Relaxed structures from a DFT study of gaseous InMe(OSiMe3); name: methyl(trimethylsiloxo)indium

They can include metastable forms and fragments. An ion may have rearranged or come apart. Learned potentials proposed many of the starting structures.

The neutral form of InMe(OSiMe3) (4 C, 12 H, 1 In, 1 O and 1 Si atoms, doublet), relaxed in ωB97X-D3(BJ):
19
pbc="F F F"
In -1.194 0.826 -1.991
C -0.66 2.544 -3.237
H 0.416 2.465 -3.456
H -1.245 2.566 -4.166
H -0.851 3.453 -2.647
C -1.32 -0.429 1.792
Si 0.221 -0.506 0.723
C 0.379 -2.245 0.039
C 1.722 -0.108 1.765
O 0.121 0.579 -0.498
H -1.262 -1.14 2.632
H -2.22 -0.679 1.206
H -1.458 0.58 2.213
H 0.466 -2.989 0.848
H 1.271 -2.338 -0.602
H -0.503 -2.514 -0.567
H 2.642 -0.155 1.16
H 1.827 -0.818 2.601
H 1.648 0.907 2.187

The cation of InMe(OSiMe3) (4 C, 12 H, 1 In, 1 O and 1 Si atoms, charge +1, singlet), relaxed in ωB97X-D3(BJ):
19
pbc="F F F"
In 0.934 1.375 -1.132
C 2.403 2.828 -1.017
H 2.086 3.701 -1.605
H 2.531 3.102 0.039
H 3.338 2.415 -1.422
C -2.526 -0.459 0.479
Si -0.781 -0.784 -0.031
C -0.397 -2.569 -0.313
C 0.435 -0.024 1.219
O -0.43 0.095 -1.433
H -2.769 -1.005 1.405
H -3.222 -0.801 -0.303
H -2.714 0.612 0.655
H -0.596 -3.158 0.596
H 0.655 -2.727 -0.598
H -1.031 -2.972 -1.119
H 1.502 -0.178 0.953
H 0.333 -0.503 2.207
H 0.25 1.052 1.42

The anion of InMe(OSiMe3) (4 C, 12 H, 1 In, 1 O and 1 Si atoms, charge -1, singlet), relaxed in ωB97X-D3(BJ):
19
pbc="F F F"
In 1.417 -0.351 -2.789
C 0.376 -2.246 -2.037
H 0.734 -3.134 -2.591
H 0.524 -2.433 -0.957
H -0.715 -2.159 -2.209
C -1.632 -0.129 0.324
Si 0.023 0.774 0.185
C 1.245 -0.162 1.288
C -0.236 2.46 1.01
O 0.541 0.944 -1.314
H -1.979 -0.179 1.371
H -2.403 0.392 -0.269
H -1.546 -1.156 -0.065
H 2.217 0.36 1.308
H 1.416 -1.179 0.899
H 0.879 -0.247 2.326
H -0.589 2.36 2.051
H -0.98 3.051 0.449
H 0.707 3.033 1.018

The neutral form of In(OSiMe3) (3 C, 9 H, 1 In, 1 O and 1 Si atoms, singlet), relaxed in ωB97X-D3(BJ):
15
pbc="F F F"
In 2.38 0.806 2.941
C 0.604 -1.588 -0.632
Si 0.164 0.046 0.174
C 0.233 1.402 -1.119
C -1.582 -0.06 0.85
O 1.21 0.371 1.378
H 1.624 -1.559 -1.049
H -0.091 -1.829 -1.453
H 0.561 -2.412 0.099
H 1.246 1.488 -1.545
H -0.466 1.202 -1.947
H -0.032 2.378 -0.681
H -2.308 -0.28 0.051
H -1.879 0.89 1.324
H -1.664 -0.855 1.609

The cation of In(OSiMe3) (3 C, 9 H, 1 In, 1 O and 1 Si atoms, charge +1, doublet), relaxed in ωB97X-D3(BJ):
15
pbc="F F F"
In 2.461 0.676 3.09
C 0.522 -1.649 -0.613
Si 0.39 0.047 0.103
C 0.28 1.441 -1.102
C -1.683 -0.002 0.819
O 1.058 0.321 1.5
H 1.537 -1.765 -1.031
H -0.196 -1.799 -1.433
H 0.377 -2.43 0.147
H 1.276 1.575 -1.56
H -0.433 1.221 -1.911
H 0 2.386 -0.615
H -2.145 -0.192 -0.159
H -1.794 1.003 1.238
H -1.65 -0.835 1.528

The anion of In(OSiMe3) (3 C, 9 H, 1 In, 1 O and 1 Si atoms, charge -1, doublet), relaxed in ωB97X-D3(BJ):
15
pbc="F F F"
In 2.212 -0.788 2.839
C 0.603 -1.366 -0.897
Si 0.266 0.14 0.193
C 0.063 1.617 -0.971
C -1.415 -0.143 1.006
O 1.432 0.408 1.257
H 1.548 -1.238 -1.451
H -0.206 -1.534 -1.629
H 0.699 -2.269 -0.272
H 1.002 1.809 -1.516
H -0.739 1.447 -1.712
H -0.184 2.527 -0.398
H -2.21 -0.321 0.26
H -1.703 0.731 1.614
H -1.367 -1.018 1.676
